Relaxed crystal structures

Sc24Ti8N33 (Fmm2), no spin, relaxed in r2SCAN:
{"group": "Fmm2", "cell": {"a": 12.562, "b": 12.626, "c": 17.792}, "sites": [["Sc", "8d", 0.13, 0, -0.002], ["Sc", "8d", 0.3759, 0, 0.0017], ["Sc", "16e", 0.1253, 0.2493, 0.2512], ["Ti", "16e", 0.1227, 0.2511, 0.0006], ["Ti", "8d", 0.1269, 0, 0.2485], ["Ti", "8d", 0.3768, 0, 0.2521], ["Sc", "8c", 0, 0.1238, 0.1251], ["Sc", "8c", 0, 0.3753, 0.1267], ["Sc", "8c", 0, 0.1228, 0.3754], ["Sc", "8c", 0, 0.3722, 0.3747], ["Sc", "16e", 0.2517, 0.1254, 0.1271], ["Sc", "16e", 0.2494, 0.1255, 0.3758], ["N", "8c", 0, 0.1571, -0.0067], ["N", "8c", 0, 0.3749, 0.0015], ["N", "8c", 0, 0.1196, 0.2516], ["N", "8c", 0, 0.3797, 0.2509], ["N", "16e", 0.2495, 0.1303, 0.0013], ["N", "16e", 0.2524, 0.1215, 0.2523], ["N", "8d", 0.1404, 0, 0.1422], ["N", "8d", 0.3765, 0, 0.1298], ["N", "8d", 0.1257, 0, 0.3753], ["N", "8d", 0.3761, 0, 0.3722], ["N", "16e", 0.1249, 0.2499, 0.1231], ["N", "16e", 0.126, 0.2482, 0.3773], ["N", "4a", 0, 0, 0.0551]]}

Sc32O8N24H (Fmm2), no spin, relaxed in r2SCAN:
{"group": "Fmm2", "cell": {"a": 12.693, "b": 12.701, "c": 17.935}, "sites": [["N", "8d", 0.1341, 0, -0.006], ["N", "8d", 0.3762, 0, -0.0023], ["N", "16e", 0.1252, 0.2509, 0.2484], ["O", "16e", 0.1246, 0.25, -0.0022], ["O", "8d", 0.1251, 0, 0.2478], ["O", "8d", 0.3746, 0, 0.2479], ["N", "8c", 0, 0.1329, 0.1272], ["N", "8c", 0, 0.376, 0.1234], ["N", "8c", 0, 0.1253, 0.3732], ["N", "8c", 0, 0.3751, 0.373], ["N", "16e", 0.2498, 0.1247, 0.1231], ["N", "16e", 0.249, 0.1253, 0.3724], ["Sc", "8c", 0, 0.1188, -0.001], ["Sc", "8c", 0, 0.3781, -0.0017], ["Sc", "8c", 0, 0.1291, 0.2479], ["Sc", "8c", 0, 0.3722, 0.2482], ["Sc", "16e", 0.2502, 0.1213, -0.0024], ["Sc", "16e", 0.2494, 0.1283, 0.2478], ["Sc", "8d", 0.1231, 0, 0.1203], ["Sc", "8d", 0.3746, 0, 0.1215], ["Sc", "8d", 0.1244, 0, 0.3743], ["Sc", "8d", 0.3743, 0, 0.3743], ["Sc", "16e", 0.1246, 0.2503, 0.1247], ["Sc", "16e", 0.125, 0.2505, 0.3717], ["H", "4a", 0, 0, 0.0596]]}

Sc4ON3 (Cmmm), no spin, relaxed in r2SCAN:
{"group": "Cmmm", "cell": {"a": 6.341, "b": 8.952, "c": 3.168}, "sites": [["N", "2a", 0, 0, 0], ["N", "4f", 0.25, 0.25, 0.5], ["O", "2b", 0.5, 0, 0], ["Sc", "4h", 0.2432, 0, 0.5], ["Sc", "4i", 0, 0.2472, 0]]}
